Relaxed structures: F-43m InAs(110) on I-42d ZnSnSb2(110)

2 cells of InAs(110) on 1 of ZnSnSb2(110), with [1-1-2] along [1-11]; the film is strained by +3.6% and +3.3% in the plane and −2.3% along its normal. The learned potential PET-MAD placed the film on the substrate, for up to three pairs of terminations. DFT then relaxed up to 6 Å on each side of the interface, with the rest of the substrate held and the rest of the film rigid, and the same atoms of each slab alone.

The strained slab of F-43m InAs(110) alone (22 As and 22 In atoms), relaxed in r2SCAN+rVV10:
44
Lattice="7.7172 0 0 -2.595 7.2678 0 0 0 34.56" pbc="T T F"
As 3.583 2.877 6.567
As -1.573 6.511 6.567
In 3.324 0.34 7.282
In 5.884 3.974 7.282
In 7.553 0.081 8.79
In 2.397 3.715 8.79
As -0.127 2.775 8.883
As 2.434 6.409 8.883
In 3.68 0.093 10.994
As 3.694 2.803 10.952
In 6.241 3.727 10.993
As -1.461 6.437 10.952
In 7.547 0.089 13.074
As -0.139 2.785 13.073
In 2.391 3.723 13.074
As 2.422 6.419 13.073
In 3.688 0.089 15.175
As 3.719 2.785 15.175
In 6.249 3.723 15.175
As -1.437 6.419 15.175
In 7.547 0.089 17.277
As -0.139 2.785 17.277
In 2.391 3.723 17.277
As 2.422 6.419 17.277
In 3.688 0.089 19.379
As 3.719 2.785 19.379
In 6.249 3.723 19.379
As -1.437 6.419 19.379
In 7.547 0.089 21.481
As -0.139 2.785 21.481
In 2.391 3.723 21.481
As 2.422 6.419 21.481
In 3.678 0.095 23.554
As 3.696 2.801 23.603
In 6.239 3.729 23.554
As -1.46 6.435 23.603
As -0.127 2.768 25.671
As 2.434 6.402 25.671
In 7.548 0.081 25.76
In 2.392 3.715 25.76
In 3.326 0.327 27.271
In 5.887 3.96 27.271
As 3.578 2.868 27.985
As -1.578 6.502 27.985
